Relaxed structures: Pnma Co2Si(100) on I-42d CuAlTe2(110)

4 cells of Co2Si(100) on 2 of CuAlTe2(110), with [010] along [1-11]; the film is strained by +4.0% and −4.2% in the plane and +0.4% along its normal. The learned potential PET-MAD placed the film on the substrate, for up to three pairs of terminations. DFT then relaxed up to 6 Å on each side of the interface, with the rest of the substrate held and the rest of the film rigid, and the same atoms of each slab alone.

The interface (18 Al, 80 Co, 18 Cu, 40 Si and 36 Te atoms), relaxed in r2SCAN+rVV10:
192
Lattice="7.3394 0 0 2.5272 13.8676 0 0 0 43.2" pbc="T T F"
Te 7.248 2.566 6.705
Te 4.842 9.5 6.705
Te 2.344 6.087 7.047
Te 7.277 13.021 7.047
Cu 6.935 0.307 7.747
Cu 4.529 7.241 7.747
Al 1.873 3.648 7.839
Al 6.806 10.581 7.839
Cu 6.497 3.397 8.999
Cu 4.091 10.33 8.999
Al 3.651 0.074 9.211
Te 3.84 2.682 9.236
Te 6.152 5.999 9.22
Al 8.584 7.007 9.211
Te 8.774 9.615 9.236
Te 3.746 12.933 9.22
Te 7.397 2.599 11.299
Cu 2.492 3.472 11.281
Al 4.923 6.899 11.342
Te 4.991 9.533 11.299
Cu 7.425 10.406 11.281
Al 9.856 13.833 11.342
Te 2.444 6.05 11.37
Te 7.377 12.984 11.37
Te 3.663 2.569 13.42
Te 8.596 9.503 13.42
Cu 3.67 0 13.458
Al 6.136 3.467 13.458
Te 6.173 6.098 13.496
Cu 1.264 6.934 13.458
Al 3.73 10.401 13.458
Te 3.767 13.032 13.496
Te 2.504 6.098 15.548
Te 7.437 13.032 15.548
Cu 0 0 15.585
Te 7.333 2.569 15.623
Al 2.467 3.467 15.585
Cu 4.933 6.934 15.585
Te 4.926 9.503 15.623
Al 7.4 10.401 15.585
Al 3.67 0 17.713
Cu 6.136 3.467 17.713
Te 6.13 6.036 17.675
Al 1.264 6.934 17.713
Cu 3.73 10.401 17.713
Te 3.724 12.97 17.675
Te 3.707 2.631 17.751
Te 8.64 9.565 17.751
Te 7.34 2.618 19.741
Cu 2.389 3.581 19.733
Te 5.083 9.546 19.726
Al 7.265 0.01 19.784
Al 4.916 6.923 19.824
Te 2.442 6.129 19.921
Te 7.352 12.914 19.903
Cu 7.525 10.323 19.979
Al 5.874 3.551 21.713
Cu 3.488 0.156 21.79
Te 6.523 6.069 21.761
Al 3.802 10.369 21.827
Te 3.435 2.696 21.903
Te 3.652 12.999 21.943
Te 8.755 9.291 22.082
Te 7.223 2.554 23.731
Cu 7.48 7.518 23.881
Te 5.327 10.058 24.014
Te 7.119 13.347 24.044
Te 3.612 6.278 24.082
Cu 2.564 12.804 24.289
Al 2.514 2.966 24.494
Cu 6.116 5.515 24.478
Al 9.014 10.304 24.542
Co 5.429 7.929 25.321
Co 2.632 0.674 25.353
Co 6.197 0.95 25.372
Co 2.045 7.857 25.35
Co 7.032 11.2 25.55
Co 7.778 4.071 25.661
Co 4.085 4.295 25.671
Co 3.674 11.034 25.671
Si 4.285 2.001 26.263
Co 7.599 6.51 26.307
Si 7.344 8.775 26.255
Si 0.655 1.818 26.45
Si 3.682 8.9 26.471
Co 3.376 13.461 26.478
Co 7.034 13.538 26.538
Co 3.877 6.585 26.565
Si 8.934 12.216 26.569
Si 2.121 5.275 26.73
Si 5.839 5.308 26.848
Si 5.249 12.257 26.887
Co 2.399 3.021 27.019
Co 6.08 3.023 27.045
Co 9.075 9.974 26.969
Co 5.535 9.949 27.062
Co 6.305 0.645 27.734
Co 2.597 0.67 27.725
Co 1.988 7.603 27.695
Co 5.724 7.563 27.705
Co 7.707 4.6 28.047
Co 7.182 11.529 28.027
Co 4.022 4.594 28.077
Co 3.411 11.509 28.053
Co 4.258 2.178 28.636
Co 0.593 2.185 28.723
Co 3.678 9.114 28.724
Co 7.361 9.102 28.652
Si 7.571 6.805 28.833
Si 3.898 6.835 28.886
Si 3.337 13.739 28.855
Si 7.015 13.754 28.88
Si 2.372 3.364 29.298
Si 6.022 3.36 29.292
Si 5.468 10.294 29.296
Si 9.112 10.302 29.272
Co 5.228 12.564 29.442
Co 2.127 5.64 29.462
Co 5.8 5.636 29.463
Co 8.903 12.576 29.49
Co 2.499 1.121 30.078
Co 6.152 1.13 30.085
Co 1.91 8.053 30.074
Co 5.595 8.057 30.077
Co 4.168 4.082 30.479
Co 7.831 4.09 30.463
Co 3.587 11.022 30.464
Co 7.265 11.017 30.458
Co 3.95 6.499 31.111
Co 7.62 6.499 31.111
Co 3.379 13.433 31.111
Co 7.049 13.433 31.111
Si 0.627 1.866 31.24
Si 4.296 1.866 31.24
Si 3.725 8.8 31.24
Si 7.395 8.8 31.24
Si 2.175 5.33 31.724
Si 5.845 5.33 31.724
Si 5.273 12.264 31.724
Si 8.943 12.264 31.724
Co 2.396 3.035 31.874
Co 6.066 3.035 31.874
Co 1.825 9.968 31.874
Co 5.494 9.968 31.874
Co 2.626 0.647 32.486
Co 6.295 0.647 32.486
Co 2.055 7.581 32.486
Co 5.724 7.581 32.486
Co 4.056 4.536 32.861
Co 7.725 4.536 32.861
Co 3.485 11.47 32.861
Co 7.154 11.47 32.861
Co 0.608 2.161 33.532
Co 4.277 2.161 33.532
Co 3.706 9.095 33.532
Co 7.376 9.095 33.532
Si 3.93 6.796 33.563
Si 7.6 6.796 33.563
Si 3.359 13.73 33.563
Si 7.029 13.73 33.563
Si 2.378 3.293 34.18
Si 6.048 3.293 34.18
Co 2.16 5.616 34.17
Co 5.83 5.616 34.17
Si 5.477 10.227 34.18
Si 9.146 10.227 34.18
Co 5.259 12.55 34.17
Co 8.928 12.55 34.17
Co 2.539 1.033 34.926
Co 6.209 1.033 34.926
Co 1.968 7.967 34.926
Co 5.637 7.967 34.926
Co 4.155 4.176 35.286
Co 7.825 4.176 35.286
Co 3.584 11.11 35.286
Co 7.254 11.11 35.286
Co 3.96 6.502 35.788
Co 7.63 6.502 35.788
Co 3.389 13.435 35.788
Co 7.058 13.435 35.788
Si 0.644 1.896 35.939
Si 4.314 1.896 35.939
Si 3.743 8.83 35.939
Si 7.412 8.83 35.939
Si 2.191 5.289 36.401
Si 5.86 5.289 36.401
Si 5.289 12.223 36.401
Si 8.959 12.223 36.401
Co 2.413 3.061 36.537
Co 6.083 3.061 36.537
Co 1.842 9.995 36.537
Co 5.512 9.995 36.537

The strained slab of Pnma Co2Si(100) alone (80 Co and 40 Si atoms), relaxed in r2SCAN+rVV10:
120
Lattice="7.3394 0 0 2.5272 13.8676 0 0 0 25.6" pbc="T T F"
Co 2.506 0.815 7.294
Co 6.176 0.818 7.294
Co 1.942 7.743 7.295
Co 5.607 7.745 7.296
Co 4.066 4.155 7.521
Co 7.733 4.155 7.516
Co 3.494 11.09 7.518
Co 7.167 11.09 7.521
Si 0.601 1.936 8.071
Si 4.27 1.935 8.066
Si 3.702 8.87 8.068
Si 7.373 8.869 8.063
Si 2.14 5.303 8.267
Si 5.812 5.303 8.271
Si 5.24 12.236 8.276
Si 8.911 12.237 8.285
Co 3.903 6.572 8.369
Co 7.574 6.574 8.37
Co 3.333 13.507 8.372
Co 7.003 13.507 8.37
Co 2.377 3.036 8.823
Co 6.045 3.035 8.824
Co 5.479 9.967 8.823
Co 9.148 9.966 8.824
Co 2.618 0.646 9.543
Co 6.286 0.65 9.544
Co 2.046 7.581 9.543
Co 5.714 7.58 9.544
Co 4.061 4.573 9.831
Co 7.731 4.573 9.831
Co 3.49 11.506 9.832
Co 7.155 11.507 9.833
Co 0.595 2.167 10.462
Co 4.264 2.166 10.459
Co 3.695 9.1 10.46
Co 7.364 9.099 10.457
Si 3.922 6.8 10.676
Si 7.592 6.801 10.677
Si 3.35 13.736 10.677
Si 7.02 13.735 10.677
Si 2.371 3.352 11.074
Si 6.04 3.351 11.074
Si 5.469 10.284 11.074
Si 9.139 10.284 11.074
Co 2.148 5.62 11.264
Co 5.818 5.62 11.263
Co 5.246 12.555 11.264
Co 8.916 12.554 11.261
Co 2.5 1.118 11.884
Co 6.169 1.118 11.886
Co 1.929 8.052 11.884
Co 5.599 8.052 11.884
Co 4.175 4.072 12.251
Co 7.844 4.072 12.251
Co 3.604 11.005 12.251
Co 7.274 11.005 12.251
Co 3.96 6.491 12.91
Co 7.63 6.491 12.91
Co 3.389 13.425 12.91
Co 7.059 13.425 12.91
Si 0.637 1.858 13.039
Si 4.306 1.858 13.039
Si 3.735 8.791 13.039
Si 7.405 8.791 13.039
Si 2.185 5.322 13.523
Si 5.855 5.322 13.523
Si 5.283 12.255 13.523
Si 8.953 12.255 13.523
Co 2.406 3.026 13.673
Co 6.076 3.026 13.673
Co 1.835 9.96 13.673
Co 5.504 9.96 13.673
Co 2.636 0.639 14.284
Co 6.306 0.639 14.284
Co 2.065 7.573 14.284
Co 5.734 7.573 14.284
Co 4.066 4.528 14.66
Co 7.735 4.528 14.66
Co 3.494 11.462 14.66
Co 7.164 11.462 14.66
Co 0.618 2.153 15.331
Co 4.287 2.153 15.331
Co 3.716 9.087 15.331
Co 7.386 9.087 15.331
Si 3.94 6.788 15.362
Si 7.61 6.788 15.362
Si 3.369 13.722 15.362
Si 7.038 13.722 15.362
Si 2.388 3.285 15.979
Si 6.058 3.285 15.979
Co 2.17 5.608 15.969
Co 5.84 5.608 15.969
Si 5.487 10.219 15.979
Si 9.156 10.219 15.979
Co 5.269 12.542 15.969
Co 8.938 12.542 15.969
Co 2.549 1.025 16.725
Co 6.219 1.025 16.725
Co 1.978 7.958 16.725
Co 5.647 7.958 16.725
Co 4.165 4.168 17.084
Co 7.835 4.168 17.084
Co 3.594 11.102 17.084
Co 7.264 11.102 17.084
Co 3.97 6.493 17.587
Co 7.64 6.493 17.587
Co 3.399 13.427 17.587
Co 7.068 13.427 17.587
Si 0.654 1.888 17.738
Si 4.324 1.888 17.738
Si 3.753 8.822 17.738
Si 7.422 8.822 17.738
Si 2.2 5.281 18.2
Si 5.87 5.281 18.2
Si 5.299 12.215 18.2
Si 8.969 12.215 18.2
Co 2.423 3.053 18.336
Co 6.093 3.053 18.336
Co 1.852 9.987 18.336
Co 5.522 9.987 18.336

The interface (18 Al, 80 Co, 18 Cu, 40 Si and 36 Te atoms), relaxed in r2SCAN+rVV10:
192
Lattice="7.3394 0 0 2.5272 13.8676 0 0 0 44.8" pbc="T T F"
Te 7.248 2.566 7.292
Te 4.842 9.5 7.292
Te 2.344 6.087 7.634
Te 7.277 13.021 7.634
Cu 6.935 0.307 8.333
Cu 4.529 7.241 8.333
Al 1.873 3.648 8.425
Al 6.806 10.581 8.425
Cu 6.497 3.397 9.585
Cu 4.091 10.33 9.585
Al 3.651 0.074 9.797
Te 3.84 2.682 9.823
Te 6.152 5.999 9.806
Al 8.584 7.007 9.797
Te 8.774 9.615 9.823
Te 3.746 12.933 9.806
Te 7.397 2.599 11.885
Cu 2.492 3.472 11.867
Al 4.923 6.899 11.928
Te 4.991 9.533 11.885
Cu 7.425 10.406 11.867
Al 9.856 13.833 11.928
Te 2.444 6.05 11.957
Te 7.377 12.984 11.957
Cu 3.67 0 14.044
Te 3.663 2.569 14.007
Al 6.136 3.467 14.044
Cu 1.264 6.934 14.044
Te 8.596 9.503 14.007
Al 3.73 10.401 14.044
Te 6.173 6.098 14.082
Te 3.767 13.032 14.082
Te 2.504 6.098 16.134
Te 7.437 13.032 16.134
Cu 0 0 16.172
Te 7.333 2.569 16.21
Al 2.467 3.467 16.172
Cu 4.933 6.934 16.172
Te 4.926 9.503 16.21
Al 7.4 10.401 16.172
Al 3.67 0 18.299
Te 3.707 2.631 18.337
Cu 6.136 3.467 18.299
Te 6.13 6.036 18.261
Al 1.264 6.934 18.299
Te 8.64 9.565 18.337
Cu 3.73 10.401 18.299
Te 3.724 12.97 18.261
Al 7.261 0.021 20.391
Te 7.366 2.642 20.396
Cu 2.461 3.438 20.429
Te 2.556 5.997 20.386
Te 4.984 9.575 20.365
Cu 7.407 10.38 20.424
Al 5.015 6.943 20.458
Te 7.331 12.941 20.454
Cu 3.449 0.04 22.369
Cu 1.446 6.96 22.437
Te 3.618 2.56 22.541
Te 8.63 9.491 22.486
Al 3.689 10.474 22.466
Al 6.101 3.431 22.573
Te 6.37 6.062 22.571
Te 3.504 13.095 22.657
Te 2.799 5.904 24.391
Te 5.087 9.501 24.459
Cu 5.177 6.992 24.628
Te 6.423 12.871 24.637
Al 7.664 10.314 24.808
Te 6.936 2.396 24.885
Al 3.238 3.311 25.102
Cu 2.543 13.587 25.126
Co 4.657 5.28 26.201
Co 4.465 12.33 26.165
Co 1.345 5.348 26.264
Co 8.055 12.207 26.286
Co 5.159 2.846 26.678
Co 1.432 2.852 26.668
Co 4.513 9.838 26.832
Si 1.713 0.614 26.907
Si 8.416 7.553 26.866
Co 8.306 9.77 26.944
Si 5.39 0.595 26.961
Si 4.773 7.531 26.963
Si 2.677 11.105 27.08
Si 6.886 4.066 27.32
Si 6.366 10.894 27.406
Si 3.201 3.966 27.506
Co 6.655 6.31 27.542
Co 6.155 13.209 27.619
Co 2.474 13.29 27.618
Co 2.974 6.314 27.656
Co 3.39 1.721 28.094
Co 2.832 8.623 28.13
Co 6.487 8.634 28.148
Co 7.051 1.772 28.165
Co 5.036 4.751 28.547
Co 4.418 11.702 28.538
Co 1.328 4.744 28.582
Co 8.174 11.705 28.61
Co 1.755 0.218 29.199
Co 5.419 0.226 29.229
Co 4.82 7.148 29.234
Co 8.482 7.165 29.191
Si 1.517 2.513 29.273
Si 5.176 2.523 29.264
Si 8.288 9.448 29.32
Si 4.607 9.458 29.27
Si 6.717 5.973 29.791
Si 2.501 12.915 29.843
Si 6.163 12.907 29.83
Co 3.279 3.682 29.93
Co 6.936 3.689 29.942
Si 3.037 5.976 29.864
Co 2.71 10.63 29.948
Co 6.377 10.625 29.922
Co 3.504 1.294 30.543
Co 2.916 8.236 30.537
Co 6.592 8.227 30.549
Co 7.181 1.293 30.558
Co 1.23 5.235 30.971
Co 4.928 5.222 30.961
Co 4.359 12.157 30.964
Co 8.022 12.16 30.98
Co 1.468 2.827 31.569
Co 5.132 2.824 31.566
Co 4.569 9.757 31.563
Co 8.234 9.758 31.583
Si 1.695 0.532 31.715
Si 5.365 0.532 31.715
Si 4.794 7.466 31.715
Si 8.463 7.466 31.715
Si 3.245 3.997 32.212
Si 6.915 3.997 32.212
Si 2.674 10.931 32.212
Si 6.343 10.931 32.212
Co 3.02 6.298 32.34
Co 6.69 6.298 32.34
Co 2.449 13.232 32.34
Co 6.119 13.232 32.34
Co 3.365 1.753 32.947
Co 7.034 1.753 32.947
Co 2.793 8.687 32.947
Co 6.463 8.687 32.947
Co 1.362 4.792 33.349
Co 5.032 4.792 33.349
Co 4.46 11.726 33.349
Co 8.13 11.726 33.349
Co 1.723 0.238 34.008
Co 5.393 0.238 34.008
Si 1.489 2.538 34.04
Si 5.159 2.538 34.04
Co 4.821 7.172 34.008
Co 8.491 7.172 34.008
Si 4.588 9.472 34.04
Si 8.258 9.472 34.04
Si 3.056 5.985 34.621
Si 6.726 5.985 34.621
Si 2.485 12.919 34.621
Si 6.155 12.919 34.621
Co 3.266 3.694 34.683
Co 6.936 3.694 34.683
Co 2.695 10.628 34.683
Co 6.365 10.628 34.683
Co 3.478 1.308 35.327
Co 7.147 1.308 35.327
Co 2.907 8.242 35.327
Co 6.576 8.242 35.327
Co 1.269 5.163 35.79
Co 4.939 5.163 35.79
Co 4.368 12.096 35.79
Co 8.037 12.096 35.79
Co 1.478 2.818 36.292
Co 5.148 2.818 36.292
Co 4.577 9.752 36.292
Co 8.247 9.752 36.292
Si 1.684 0.55 36.597
Si 5.354 0.55 36.597
Si 4.783 7.484 36.597
Si 8.452 7.484 36.597
Si 3.26 4.017 36.981
Si 6.93 4.017 36.981
Co 3.012 6.278 36.997
Co 6.682 6.278 36.997
Si 2.689 10.951 36.981
Si 6.359 10.951 36.981
Co 2.441 13.211 36.997
Co 6.111 13.211 36.997
Co 3.4 1.762 37.548
Co 7.07 1.762 37.548
Co 2.829 8.696 37.548
Co 6.499 8.696 37.548

The strained slab of Pnma Co2Si(100) alone (80 Co and 40 Si atoms), relaxed in r2SCAN+rVV10:
120
Lattice="7.3394 0 0 2.5272 13.8676 0 0 0 25.6" pbc="T T F"
Co 1.262 5.242 7.211
Co 4.931 5.241 7.211
Co 4.36 12.175 7.211
Co 8.03 12.175 7.211
Co 1.478 2.837 7.742
Co 5.148 2.836 7.742
Co 4.577 9.77 7.742
Co 8.246 9.77 7.742
Si 1.694 0.56 7.753
Si 5.364 0.56 7.753
Si 4.793 7.493 7.753
Si 8.462 7.494 7.753
Si 3.253 3.984 8.207
Si 6.923 3.984 8.207
Si 2.682 10.918 8.207
Si 6.352 10.918 8.207
Co 3.014 6.261 8.454
Co 6.683 6.261 8.454
Co 2.442 13.195 8.454
Co 6.112 13.195 8.454
Co 3.4 1.663 8.946
Co 7.07 1.663 8.946
Co 2.829 8.597 8.946
Co 6.498 8.597 8.946
Co 1.378 4.759 9.435
Co 5.048 4.759 9.435
Co 4.477 11.693 9.435
Co 8.147 11.693 9.435
Co 1.733 0.196 10.052
Co 5.403 0.196 10.052
Si 1.523 2.487 10.12
Si 5.193 2.487 10.12
Co 4.832 7.13 10.052
Co 8.502 7.13 10.052
Si 4.622 9.42 10.12
Si 8.291 9.42 10.12
Si 3.055 5.974 10.701
Si 6.725 5.974 10.701
Si 2.484 12.907 10.701
Si 6.153 12.907 10.701
Co 3.286 3.674 10.753
Co 6.956 3.674 10.753
Co 2.715 10.608 10.753
Co 6.385 10.608 10.753
Co 3.499 1.287 11.382
Co 7.168 1.287 11.382
Co 2.928 8.221 11.382
Co 6.597 8.221 11.382
Co 1.244 5.223 11.817
Co 4.914 5.223 11.817
Co 4.343 12.157 11.817
Co 8.012 12.157 11.817
Co 1.466 2.824 12.403
Co 5.136 2.824 12.403
Co 4.564 9.758 12.403
Co 8.234 9.758 12.403
Si 1.694 0.529 12.556
Si 5.363 0.529 12.556
Si 4.792 7.463 12.556
Si 8.462 7.463 12.556
Si 3.243 3.994 13.053
Si 6.913 3.994 13.053
Si 2.672 10.928 13.053
Si 6.342 10.928 13.053
Co 3.018 6.295 13.182
Co 6.688 6.295 13.182
Co 2.447 13.228 13.182
Co 6.117 13.228 13.182
Co 3.363 1.75 13.788
Co 7.033 1.75 13.788
Co 2.792 8.684 13.788
Co 6.461 8.684 13.788
Co 1.36 4.789 14.19
Co 5.03 4.789 14.19
Co 4.459 11.723 14.19
Co 8.128 11.723 14.19
Co 1.721 0.235 14.85
Co 5.391 0.235 14.85
Co 4.82 7.169 14.85
Co 8.489 7.169 14.85
Si 1.488 2.535 14.882
Si 5.157 2.535 14.882
Si 4.586 9.469 14.882
Si 8.256 9.469 14.882
Co 3.265 3.691 15.524
Co 6.934 3.691 15.524
Si 3.055 5.982 15.462
Si 6.724 5.982 15.462
Co 2.693 10.625 15.524
Co 6.363 10.625 15.524
Si 2.483 12.916 15.462
Si 6.153 12.916 15.462
Co 3.476 1.305 16.168
Co 7.146 1.305 16.168
Co 2.905 8.239 16.168
Co 6.574 8.239 16.168
Co 1.268 5.16 16.632
Co 4.937 5.16 16.632
Co 4.366 12.093 16.632
Co 8.036 12.093 16.632
Co 1.477 2.815 17.134
Co 5.146 2.815 17.134
Co 4.575 9.749 17.134
Co 8.245 9.749 17.134
Si 1.682 0.547 17.438
Si 5.352 0.547 17.438
Si 4.781 7.481 17.438
Si 8.451 7.481 17.438
Si 3.259 4.014 17.822
Si 6.928 4.014 17.822
Co 3.01 6.275 17.839
Co 6.68 6.275 17.839
Si 2.687 10.948 17.822
Si 6.357 10.948 17.822
Co 2.439 13.208 17.839
Co 6.109 13.208 17.839
Co 3.399 1.759 18.39
Co 7.068 1.759 18.39
Co 2.828 8.693 18.39
Co 6.497 8.693 18.39

The interface (18 Al, 80 Co, 18 Cu, 40 Si and 36 Te atoms), relaxed in r2SCAN+rVV10:
192
Lattice="7.3394 0 0 2.5272 13.8676 0 0 0 43.2" pbc="T T F"
Te 7.248 2.566 6.516
Te 4.842 9.5 6.516
Te 2.344 6.087 6.858
Te 7.277 13.021 6.858
Cu 6.935 0.307 7.558
Al 1.873 3.648 7.65
Cu 4.529 7.241 7.558
Al 6.806 10.581 7.65
Cu 6.497 3.397 8.81
Cu 4.091 10.33 8.81
Al 3.651 0.074 9.022
Te 3.84 2.682 9.047
Te 6.152 5.999 9.031
Al 8.584 7.007 9.022
Te 8.774 9.615 9.047
Te 3.746 12.933 9.031
Te 7.397 2.599 11.11
Cu 2.492 3.472 11.092
Te 4.991 9.533 11.11
Cu 7.425 10.406 11.092
Te 2.444 6.05 11.181
Al 4.923 6.899 11.153
Te 7.377 12.984 11.181
Al 9.856 13.833 11.153
Te 3.663 2.569 13.231
Te 8.596 9.503 13.231
Cu 3.67 0 13.269
Al 6.136 3.467 13.269
Te 6.173 6.098 13.307
Cu 1.264 6.934 13.269
Al 3.73 10.401 13.269
Te 3.767 13.032 13.307
Cu 0 0 15.397
Te 7.333 2.569 15.434
Al 2.467 3.467 15.397
Te 2.504 6.098 15.359
Cu 4.933 6.934 15.397
Te 4.926 9.503 15.434
Al 7.4 10.401 15.397
Te 7.437 13.032 15.359
Al 3.67 0 17.524
Cu 6.136 3.467 17.524
Te 6.13 6.036 17.486
Al 1.264 6.934 17.524
Cu 3.73 10.401 17.524
Te 3.724 12.97 17.486
Te 3.707 2.631 17.562
Te 8.64 9.565 17.562
Te 7.471 2.597 19.514
Te 4.968 9.545 19.527
Al 9.835 13.853 19.65
Cu 2.519 3.522 19.652
Te 2.506 6.069 19.702
Al 5.019 6.908 19.719
Cu 7.401 10.347 19.688
Te 7.361 12.93 19.678
Al 3.503 10.441 21.523
Cu 3.451 0.087 21.56
Al 6.184 3.444 21.597
Te 3.716 2.604 21.717
Cu 1.325 6.991 21.781
Te 6.283 6.021 21.887
Te 8.464 9.523 21.876
Te 3.613 13.027 21.887
Te 5.015 9.192 23.2
Te 2.865 6.096 23.734
Te 7.353 2.353 23.755
Te 7.036 13.093 23.751
Al 7.117 10.465 24.141
Cu 9.555 13.612 24.138
Al 3.62 3.509 24.265
Cu 5.214 7.161 24.886
Co 5.57 2.747 25.548
Co 1.824 2.733 25.612
Co 5.028 9.66 25.617
Co 8.684 9.744 25.725
Si 5.421 4.937 25.775
Si 1.642 4.955 25.765
Si 4.775 11.873 25.833
Si 8.586 11.994 25.758
Si 3.77 1.585 26.167
Si 6.943 8.523 26.173
Si 7.455 1.519 26.334
Co 3.466 6.197 26.328
Si 3.244 8.559 26.3
Co 6.536 13.123 26.299
Co 7.119 6.224 26.409
Co 2.973 13.127 26.473
Co 3.649 3.85 26.914
Co 7.301 3.882 26.973
Co 3.106 10.82 26.993
Co 6.755 10.821 26.955
Co 2.035 0.799 27.327
Co 5.645 0.821 27.321
Co 1.449 7.73 27.313
Co 5.155 7.75 27.336
Co 1.658 5.355 28.004
Co 5.289 5.362 28.012
Co 8.429 12.302 28.026
Si 1.866 3.046 28.07
Si 5.529 3.058 28.072
Si 4.983 9.994 28.084
Si 8.641 9.991 28.093
Co 4.78 12.305 28.072
Si 7.086 6.526 28.638
Si 3.416 6.559 28.585
Si 6.537 13.49 28.592
Co 3.775 1.911 28.721
Co 7.428 1.9 28.722
Co 3.212 8.833 28.725
Co 6.885 8.825 28.719
Si 2.859 13.469 28.692
Co 3.545 4.298 29.359
Co 7.216 4.3 29.367
Co 2.987 11.219 29.377
Co 6.669 11.222 29.371
Co 1.559 7.3 29.742
Co 5.219 7.3 29.747
Co 2.149 0.381 29.753
Co 5.789 0.377 29.757
Co 1.907 2.775 30.364
Co 5.578 2.777 30.369
Co 5.009 9.705 30.371
Co 8.677 9.702 30.378
Si 1.684 5.059 30.514
Si 5.349 5.059 30.517
Si 4.789 11.99 30.52
Si 8.455 11.991 30.52
Si 3.806 1.601 31.001
Si 7.475 1.601 31.001
Si 3.234 8.535 31.001
Si 6.904 8.535 31.001
Co 3.459 6.234 31.13
Co 7.129 6.234 31.13
Co 2.888 13.168 31.13
Co 6.558 13.168 31.13
Co 3.673 3.829 31.776
Co 7.343 3.829 31.776
Co 3.102 10.762 31.776
Co 6.772 10.762 31.776
Co 2.013 0.843 32.132
Co 5.683 0.843 32.132
Co 1.442 7.777 32.132
Co 5.112 7.777 32.132
Co 1.662 5.344 32.777
Co 5.332 5.344 32.777
Co 4.761 12.278 32.777
Co 8.43 12.278 32.777
Si 1.885 3.064 32.932
Si 5.554 3.064 32.932
Si 4.983 9.998 32.932
Si 8.653 9.998 32.932
Si 3.432 6.537 33.352
Si 7.101 6.537 33.352
Si 2.86 13.471 33.352
Si 6.53 13.471 33.352
Co 3.778 1.898 33.579
Co 7.448 1.898 33.579
Co 3.207 8.832 33.579
Co 6.877 8.832 33.579
Co 3.568 4.316 34.191
Co 7.237 4.316 34.191
Co 2.997 11.25 34.191
Co 6.666 11.25 34.191
Co 2.117 0.371 34.477
Co 5.787 0.371 34.477
Co 1.546 7.305 34.477
Co 5.216 7.305 34.477
Co 1.892 2.765 35.201
Co 5.562 2.765 35.201
Co 4.99 9.698 35.201
Co 8.66 9.698 35.201
Si 1.651 5.034 35.672
Si 5.321 5.034 35.672
Co 3.409 6.319 35.688
Co 7.078 6.319 35.688
Si 4.749 11.967 35.672
Si 8.419 11.967 35.672
Co 2.837 13.253 35.688
Co 6.507 13.253 35.688
Si 3.781 1.688 35.953
Si 7.451 1.688 35.953
Si 3.21 8.622 35.953
Si 6.88 8.622 35.953
Co 3.579 3.922 36.485
Co 7.249 3.922 36.485
Co 3.008 10.856 36.485
Co 6.678 10.856 36.485
Co 2.026 0.534 36.717
Co 5.695 0.534 36.717
Co 1.455 7.468 36.717
Co 5.124 7.468 36.717

The strained slab of Pnma Co2Si(100) alone (80 Co and 40 Si atoms), relaxed in r2SCAN+rVV10:
120
Lattice="7.3394 0 0 2.5272 13.8676 0 0 0 25.6" pbc="T T F"
Co 1.903 2.782 7.294
Co 5.572 2.783 7.295
Co 5.001 9.716 7.294
Co 8.671 9.717 7.295
Si 1.701 4.998 7.417
Si 5.371 4.999 7.417
Si 4.8 11.932 7.417
Si 8.469 11.933 7.417
Si 3.801 1.623 7.854
Si 7.47 1.623 7.854
Si 3.229 8.557 7.854
Si 6.899 8.557 7.854
Co 3.454 6.234 8.037
Co 7.124 6.234 8.037
Co 2.884 13.167 8.037
Co 6.553 13.168 8.038
Co 3.65 3.914 8.535
Co 7.32 3.914 8.535
Co 3.079 10.847 8.535
Co 6.749 10.848 8.535
Co 2.031 0.768 8.899
Co 5.701 0.768 8.898
Co 1.46 7.702 8.899
Co 5.13 7.702 8.899
Si 1.873 3.034 9.638
Si 5.542 3.034 9.638
Co 1.659 5.353 9.65
Co 5.329 5.353 9.65
Si 4.971 9.967 9.638
Si 8.641 9.968 9.638
Co 4.758 12.287 9.65
Co 8.427 12.287 9.65
Si 3.428 6.538 10.247
Si 7.098 6.539 10.246
Si 2.857 13.472 10.246
Si 6.527 13.472 10.247
Co 3.777 1.897 10.298
Co 7.446 1.897 10.298
Co 3.205 8.831 10.298
Co 6.875 8.831 10.298
Co 3.557 4.285 10.955
Co 7.226 4.285 10.955
Co 2.985 11.219 10.955
Co 6.655 11.219 10.955
Co 2.132 0.375 11.343
Co 5.802 0.375 11.343
Co 1.561 7.309 11.343
Co 5.23 7.309 11.343
Co 1.905 2.769 11.946
Co 5.575 2.769 11.946
Co 5.004 9.703 11.946
Co 8.673 9.703 11.946
Si 1.684 5.049 12.115
Si 5.354 5.049 12.115
Si 4.783 11.983 12.115
Si 8.452 11.983 12.115
Si 3.803 1.6 12.59
Si 7.473 1.6 12.59
Si 3.232 8.534 12.59
Si 6.902 8.534 12.59
Co 3.457 6.233 12.719
Co 7.127 6.233 12.719
Co 2.886 13.166 12.719
Co 6.555 13.166 12.719
Co 3.671 3.827 13.365
Co 7.341 3.827 13.365
Co 3.1 10.761 13.365
Co 6.77 10.761 13.365
Co 2.011 0.842 13.721
Co 5.681 0.842 13.721
Co 1.44 7.776 13.721
Co 5.11 7.776 13.721
Co 1.66 5.343 14.366
Co 5.33 5.343 14.366
Co 4.758 12.276 14.366
Co 8.428 12.276 14.366
Si 1.882 3.063 14.521
Si 5.552 3.063 14.521
Si 4.981 9.996 14.521
Si 8.65 9.996 14.521
Si 3.429 6.536 14.941
Si 7.099 6.536 14.941
Si 2.858 13.47 14.941
Si 6.528 13.47 14.941
Co 3.776 1.897 15.168
Co 7.446 1.897 15.168
Co 3.205 8.831 15.168
Co 6.875 8.831 15.168
Co 3.566 4.315 15.78
Co 7.235 4.315 15.78
Co 2.994 11.248 15.78
Co 6.664 11.248 15.78
Co 2.115 0.37 16.065
Co 5.785 0.37 16.065
Co 1.544 7.304 16.065
Co 5.213 7.304 16.065
Co 1.89 2.763 16.79
Co 5.559 2.763 16.79
Co 4.988 9.697 16.79
Co 8.658 9.697 16.79
Si 1.649 5.032 17.261
Si 5.318 5.032 17.261
Co 3.406 6.318 17.277
Co 7.076 6.318 17.277
Si 4.747 11.966 17.261
Si 8.417 11.966 17.261
Co 2.835 13.252 17.277
Co 6.505 13.252 17.277
Si 3.779 1.687 17.541
Si 7.448 1.687 17.541
Si 3.208 8.621 17.541
Si 6.877 8.621 17.541
Co 3.577 3.921 18.074
Co 7.247 3.921 18.074
Co 3.006 10.855 18.074
Co 6.675 10.855 18.074
Co 2.023 0.533 18.306
Co 5.693 0.533 18.306
Co 1.452 7.467 18.306
Co 5.122 7.467 18.306
